Relaxed point defects in LaScO3 (Pnma)

Each is one defect in a periodic cell, named by the atoms that it adds and removes. Nearby atoms may have rearranged, and its site needn't be the most stable one. Unless it was free, the lattice is the bulk crystal's, which may come from another functional.

Zr in place of one Sc atom (La16O48Sc15Zr, charge +1), loosely relaxed in r2SCAN:
80
Lattice="0 0 11.3565 -5.7957 -8.097 5.6782 5.7957 -8.097 5.6782" pbc="T T T"
O 0.197 -2.004 3.419
O 1.723 -4.47 3.992
O -1.178 -4.472 4.522
La 0.263 -6.076 5.602
Sc -2.884 -8.094 5.678
Sc -2.898 -4.048 5.677
Sc 2.898 -4.048 5.677
La -0.27 -2.045 5.789
O -3.094 -6.074 6.249
O 2.709 -6.076 6.242
O -4.632 -8.529 6.846
O 1.193 -8.536 6.843
O 1.185 -3.634 6.841
O -1.722 -8.529 7.368
O 4.091 -8.542 7.375
O -1.72 -3.623 7.363
O -0.173 -6.073 7.946
Sc -0.004 -12.141 8.517
La -3.1 -10.16 8.46
La 2.603 -10.148 8.46
Sc 0 -8.097 8.517
Zr 5.794 -8.095 8.521
Sc 0 -4.055 8.515
Sc 0 -0.002 8.516
La -2.601 -6.047 8.578
La 3.102 -6.034 8.579
O 0.172 -10.123 9.086
O 0.197 -2.028 9.058
O 1.718 -12.568 9.669
O -4.091 -7.652 9.655
O 1.718 -7.664 9.672
O 1.704 -4.466 9.685
O -1.184 -12.563 10.194
O -1.192 -7.657 10.192
O 4.622 -7.661 10.187
O -1.171 -4.464 10.209
O -2.705 -10.115 10.794
O 3.092 -10.119 10.785
La 0.27 -14.146 11.25
La 0.256 -6.085 11.301
La -0.261 -10.122 11.429
Sc -2.897 -8.091 11.365
Sc 2.883 -8.1 11.36
Sc -2.897 -4.047 11.355
Sc 2.895 -4.049 11.356
La -0.261 -2.065 11.368
O -3.098 -6.069 11.919
O 2.708 -6.074 11.918
O 1.181 -11.718 12.513
O -4.619 -8.523 12.506
O 1.18 -8.523 12.513
O 1.182 -3.611 12.52
O -1.723 -11.721 13.041
O -1.718 -8.516 13.035
O 4.083 -8.533 13.029
O -1.716 -3.618 13.042
O -0.199 -14.19 13.612
O -0.189 -6.07 13.637
La -3.147 -10.112 14.137
La 2.634 -10.114 14.138
Sc -0.006 -12.14 14.192
Sc 0 -8.097 14.198
Sc 0.005 -4.055 14.196
La -2.633 -6.075 14.255
La 3.143 -6.083 14.255
O 0.186 -10.126 14.755
O 1.711 -12.579 15.351
O -4.084 -7.661 15.363
O 1.719 -7.677 15.354
O -1.183 -12.58 15.871
O -1.185 -7.672 15.879
O 4.624 -7.672 15.888
O -2.711 -10.12 16.474
O 3.096 -10.123 16.473
La 0.256 -14.137 17.02
Sc 2.894 -8.1 17.023
La -0.257 -10.102 17.092
O 1.169 -11.731 18.18
O -1.706 -11.728 18.703
O -0.197 -14.169 19.335

Zr in place of one Sc atom (La16O48Sc15Zr, atomic moments summing to 0.8 μB), loosely relaxed in r2SCAN:
80
Lattice="0 0 11.3565 -5.7957 -8.097 5.6782 5.7957 -8.097 5.6782" pbc="T T T"
Sc 0.003 -4.05 2.84
Zr 0.001 -0.001 2.836
O 0.176 -2.039 3.419
O 1.723 -4.481 3.989
O -1.178 -4.487 4.527
La 0.272 -6.075 5.608
Sc -2.897 -4.049 5.674
La -0.281 -2.024 5.766
O -3.086 -6.074 6.239
O 2.705 -6.076 6.232
O -4.633 -8.522 6.782
O 1.187 -8.542 6.836
O 1.181 -3.624 6.827
O 4.078 -8.557 7.36
O -1.71 -8.525 7.352
O -1.721 -3.631 7.37
O -0.185 -6.072 7.943
Sc -0.013 -12.137 8.518
La -3.179 -10.103 8.453
La 2.615 -10.148 8.457
Sc 0.001 -8.096 8.515
Sc 0.017 -4.056 8.508
La -2.611 -6.052 8.571
La 3.181 -6.09 8.577
O 0.186 -10.121 9.083
O 0.204 -2.028 9.059
O 1.723 -12.563 9.658
O 1.716 -7.672 9.674
O -4.076 -7.638 9.667
O 1.724 -4.481 9.666
O -1.177 -12.568 10.201
O 4.635 -7.67 10.247
O -1.184 -7.649 10.191
O -1.164 -4.461 10.203
O -2.7 -10.118 10.795
O 3.091 -10.121 10.786
La 0.284 -14.169 11.266
La 0.277 -6.081 11.293
Sc -2.897 -12.145 11.353
La -0.269 -10.116 11.422
Sc -2.895 -8.09 11.353
Sc 2.895 -8.099 11.363
Sc 2.9 -4.05 11.352
Sc -2.897 -4.048 11.353
La -0.266 -2.058 11.377
O -3.089 -6.066 11.921
O 2.712 -6.073 11.925
O 1.183 -11.708 12.501
O -4.622 -8.51 12.498
O 1.176 -8.524 12.506
O 1.173 -3.632 12.494
O -1.718 -11.713 13.037
O -1.718 -8.518 13.034
O -1.725 -3.629 13.041
O 4.071 -8.533 13.055
O -0.173 -14.155 13.61
O -0.184 -6.076 13.63
La -3.15 -10.116 14.123
La 2.622 -10.12 14.13
Sc 0.001 -12.143 14.188
Sc -5.794 -8.097 14.192
Sc 0.003 -8.098 14.192
La -2.619 -6.066 14.252
La 3.154 -6.081 14.257
O 0.188 -10.119 14.755
O 1.729 -12.567 15.342
O -4.064 -7.662 15.325
O 1.721 -7.674 15.351
O -1.169 -12.566 15.888
O -1.173 -7.673 15.877
O 4.628 -7.682 15.886
O -2.708 -10.124 16.457
O 3.095 -10.128 16.462
La 0.272 -14.134 17.012
Sc -2.896 -8.098 17.023
Sc 2.899 -8.104 17.029
La -0.271 -10.116 17.09
O 1.166 -11.732 18.18
O -1.723 -11.713 18.719
O -0.202 -14.166 19.326

Zr in place of one Sc atom (La16O48Sc15Zr, charge +1), relaxed in HSE06:
80
Lattice="0 0 11.3565 -5.7957 -8.097 5.6782 5.7957 -8.097 5.6782" pbc="T T T"
Zr -0.001 0 2.839
O 0.211 -1.997 3.426
O 1.72 -4.475 3.994
O -1.176 -4.476 4.524
La 0.265 -6.071 5.607
Sc -2.885 -8.091 5.674
Sc 2.898 -4.049 5.679
La -0.271 -2.04 5.793
O 2.693 -6.078 6.248
O -3.107 -6.074 6.255
O 1.192 -8.545 6.846
O 1.185 -3.625 6.842
O -4.629 -8.535 6.852
O -1.72 -8.536 7.36
O 4.099 -8.548 7.378
O -1.716 -3.619 7.361
O -0.19 -6.07 7.943
Sc -0.005 -12.142 8.521
La -3.104 -10.159 8.459
La 2.608 -10.148 8.457
Sc -0.001 -8.096 8.517
Sc 0.006 -4.051 8.517
Sc 0 0.001 8.517
La -2.61 -6.047 8.577
La 3.104 -6.035 8.577
O 0.189 -10.122 9.091
O 0.21 -2.025 9.068
O 1.718 -12.574 9.671
O 1.716 -7.657 9.675
O -4.1 -7.648 9.657
O 1.707 -4.473 9.687
O -1.187 -12.57 10.192
O 4.626 -7.656 10.18
O -1.194 -7.647 10.189
O -1.174 -4.469 10.203
O -2.694 -10.117 10.786
O 3.106 -10.12 10.779
La 0.271 -14.151 11.24
La 0.258 -6.077 11.299
Sc 2.897 -12.146 11.357
La -0.266 -10.126 11.427
Sc -2.898 -8.094 11.363
Sc 2.885 -8.102 11.36
Sc -2.898 -4.049 11.357
Sc 2.897 -4.048 11.357
La -0.262 -2.067 11.377
O -3.112 -6.072 11.926
O 2.697 -6.075 11.925
O 1.177 -11.716 12.514
O -4.619 -8.523 12.509
O 1.18 -8.528 12.513
O 1.186 -3.605 12.525
O -1.72 -11.718 13.042
O -1.718 -8.522 13.032
O 4.082 -8.54 13.029
O -1.716 -3.612 13.039
O -0.211 -14.197 13.608
O -0.199 -6.069 13.632
La -3.15 -10.113 14.134
La 2.629 -10.122 14.132
Sc -0.003 -12.142 14.196
Sc 0 -8.097 14.195
Sc 0.001 -4.051 14.195
La -2.629 -6.071 14.259
La 3.15 -6.08 14.258
O 0.199 -10.125 14.761
O 1.714 -12.583 15.354
O -4.082 -7.653 15.361
O 1.718 -7.673 15.359
O -1.187 -12.589 15.867
O -1.181 -7.666 15.878
O 4.618 -7.672 15.883
O -2.698 -10.118 16.468
O 3.109 -10.124 16.466
La 0.26 -14.13 17.012
Sc 2.896 -8.101 17.029
La -0.26 -10.113 17.093
O 1.171 -11.726 18.187
O -1.707 -11.721 18.704
O -0.21 -14.167 19.321

Zr in place of one Sc atom (La16O48Sc15Zr, atomic moments summing to 0.8 μB), relaxed in HSE06:
80
Lattice="0 0 11.3565 -5.7957 -8.097 5.6782 5.7957 -8.097 5.6782" pbc="T T T"
O 0.163 -2.057 3.441
O 1.707 -4.492 4.002
O -1.191 -4.503 4.518
La 0.269 -6.074 5.612
Sc 2.897 -4.048 5.676
La -0.28 -2.03 5.779
O -3.106 -6.071 6.248
O 2.695 -6.077 6.248
O -4.646 -8.52 6.749
O 1.175 -8.545 6.835
O 1.183 -3.617 6.832
O 4.061 -8.568 7.342
O -1.729 -8.526 7.358
O -1.712 -3.626 7.36
O -0.205 -6.075 7.943
Sc -0.029 -12.131 8.519
La 2.612 -10.152 8.459
La -3.209 -10.086 8.453
Sc 0 -8.097 8.516
Zr 5.795 -8.095 8.514
Sc 0.025 -4.062 8.512
La 3.206 -6.105 8.584
La -2.611 -6.043 8.572
O 0.205 -10.12 9.091
O 0.217 -2.027 9.066
O 1.709 -12.566 9.675
O 1.725 -7.668 9.675
O -4.059 -7.63 9.684
O 1.727 -4.497 9.674
O -1.188 -12.575 10.198
O -1.178 -7.651 10.197
O -1.167 -4.462 10.202
O 4.64 -7.668 10.278
O -2.697 -10.115 10.785
O 3.107 -10.12 10.785
La 0.278 -14.167 11.246
La 0.276 -6.07 11.287
Sc 2.897 -12.144 11.356
La -0.268 -10.114 11.421
Sc -2.892 -8.088 11.36
Sc 2.894 -8.097 11.37
Sc 2.897 -4.048 11.355
La -0.283 -2.051 11.374
O -3.097 -6.063 11.935
O 2.693 -6.071 11.941
O 1.194 -11.679 12.519
O -4.624 -8.514 12.503
O 1.175 -8.528 12.514
O 1.168 -3.611 12.508
O -1.707 -11.703 13.027
O -1.719 -8.528 13.037
O -1.729 -3.626 13.04
O 4.069 -8.544 13.057
O -0.166 -14.134 13.587
O -0.202 -6.076 13.619
La -3.15 -10.124 14.121
La 2.623 -10.131 14.127
Sc 0.005 -12.135 14.19
Sc -0.001 -8.096 14.196
Sc 5.793 -8.097 14.193
Sc -0.005 -4.058 14.198
La -2.63 -6.063 14.263
La 3.15 -6.07 14.266
O 0.198 -10.116 14.77
O 1.725 -12.571 15.348
O -4.071 -7.648 15.331
O 1.714 -7.661 15.352
O -1.171 -12.585 15.878
O -1.177 -7.663 15.876
O 4.617 -7.679 15.882
O -2.692 -10.122 16.447
O 3.091 -10.131 16.454
La 0.279 -14.142 17.016
Sc 2.895 -12.145 17.033
Sc -2.895 -8.095 17.017
Sc 2.888 -8.105 17.028
La -0.275 -10.123 17.099
O 1.165 -11.727 18.187
O -1.729 -11.693 18.714
O -0.221 -14.164 19.322

Zr in place of one Sc atom (La16O48Sc15Zr, charge -1), loosely relaxed in HSE06:
80
Lattice="0 0 11.3565 -5.7957 -8.097 5.6782 5.7957 -8.097 5.6782" pbc="T T T"
O 0.136 -2.097 3.44
O 1.699 -4.508 4.006
O -1.195 -4.525 4.51
La 0.277 -6.08 5.604
Sc -2.894 -4.05 5.671
La -0.287 -2.008 5.747
O -3.104 -6.075 6.228
O 2.694 -6.079 6.222
O -4.646 -8.504 6.675
O 1.182 -8.551 6.832
O 1.181 -3.609 6.817
O -1.709 -8.506 7.334
O 4.041 -8.555 7.35
O -1.719 -3.645 7.368
O -0.21 -6.078 7.935
Sc -0.04 -12.126 8.519
La 2.616 -10.165 8.463
La -3.299 -9.988 8.457
Zr -5.792 -8.099 8.511
Sc 0.005 -8.099 8.51
Sc 0.048 -4.072 8.502
La 3.307 -6.208 8.564
La -2.608 -6.031 8.558
O 0.219 -10.12 9.086
O 0.222 -2.032 9.058
O 1.728 -12.552 9.651
O 1.717 -7.69 9.688
O -4.032 -7.644 9.669
O 1.74 -4.516 9.666
O -1.173 -12.588 10.204
O -1.171 -7.647 10.189
O -1.158 -4.468 10.196
O 4.654 -7.693 10.345
O -2.683 -10.119 10.799
O 3.113 -10.123 10.792
La 0.297 -14.188 11.275
Sc -2.894 -12.147 11.349
Sc -2.883 -8.089 11.349
La 0.298 -6.068 11.273
Sc -2.893 -4.05 11.35
La -0.266 -10.122 11.416
Sc 2.904 -8.094 11.383
La -0.286 -2.063 11.36
O -3.093 -6.061 11.931
O 2.695 -6.069 11.956
O 1.204 -11.672 12.512
O -4.63 -8.507 12.487
O 1.173 -8.542 12.515
O 1.148 -3.626 12.472
O -1.692 -11.689 13.016
O -1.71 -8.537 13.03
O -1.738 -3.631 13.039
O 4.048 -8.53 13.1
O -0.129 -14.101 13.582
O -0.197 -6.087 13.599
La -3.148 -10.126 14.104
La 2.62 -10.138 14.124
Sc 0.006 -12.13 14.186
Sc -5.791 -8.098 14.189
Sc 0.005 -8.098 14.188
Sc 0.002 -4.067 14.19
La -2.611 -6.063 14.254
La 3.156 -6.068 14.273
O 0.205 -10.11 14.779
O 1.744 -12.567 15.341
O -4.04 -7.667 15.277
O 1.721 -7.66 15.346
O -1.139 -12.572 15.905
O -1.163 -7.655 15.86
O 4.638 -7.69 15.889
O -2.686 -10.128 16.421
O 3.101 -10.136 16.446
La 0.293 -14.138 17.019
Sc -2.893 -12.146 17.028
Sc -2.894 -8.103 16.993
Sc 2.891 -8.108 17.028
La -0.29 -10.125 17.105
O 1.166 -11.729 18.181
O -1.73 -11.681 18.711
O -0.214 -14.165 19.319
